Relaxed surfaces of WAl3 (C2/m)

Miller indices refer to the conventional cell with roughly a = 9.1 Å, b = 3.6 Å, c = 43.4 Å, beta = 91.5°. A slab's termination, or an adsorbate's site, needn't be the most stable one. Unless it was free, the lattice is the bulk crystal's, which may come from another functional.

A (001) slab (36 Al and 12 W atoms), relaxed in r2SCAN:
48
Lattice="3.6554 0 0 -1.8277 4.561 0 0 0 57.208" pbc="T T F"
Al 0 3.334 7.54
Al 0 0.775 8.343
Al 1.828 2.668 9.357
Al 0 4.512 10.336
W 0 1.786 10.929
Al 1.828 3.65 12.082
Al 1.828 1.05 12.931
W 0 2.896 13.954
Al 0 0.226 14.721
Al 1.828 2.149 15.636
Al 0 4.071 16.547
W 0 1.389 17.3
Al 1.828 3.238 18.341
Al 1.828 0.64 19.197
W 0 2.488 20.314
Al 1.828 4.353 20.972
Al 1.828 1.666 21.912
Al 0 3.616 22.802
W 0 0.96 23.687
Al 1.828 2.865 24.571
Al 1.828 0.257 25.457
Al 0 2.125 26.405
W 1.828 4 27.056
Al 1.828 1.295 28.182
Al 0 3.266 29.026
W 0 0.561 30.152
Al 1.828 2.436 30.803
Al 0 4.304 31.751
Al 0 1.695 32.637
W 1.828 3.601 33.521
Al 1.828 0.945 34.406
Al 0 2.895 35.296
Al 0 0.208 36.235
W 1.828 2.073 36.894
Al 0 3.921 38.011
Al 0 1.323 38.867
W 1.828 3.172 39.908
Al 1.828 0.49 40.661
Al 0 2.412 41.572
Al 1.828 4.335 42.487
W 1.828 1.665 43.254
Al 0 3.511 44.277
Al 0 0.911 45.126
W 1.828 2.775 46.279
Al 1.828 0.049 46.872
Al 0 1.893 47.851
Al 1.828 3.786 48.865
Al 1.828 1.227 49.668
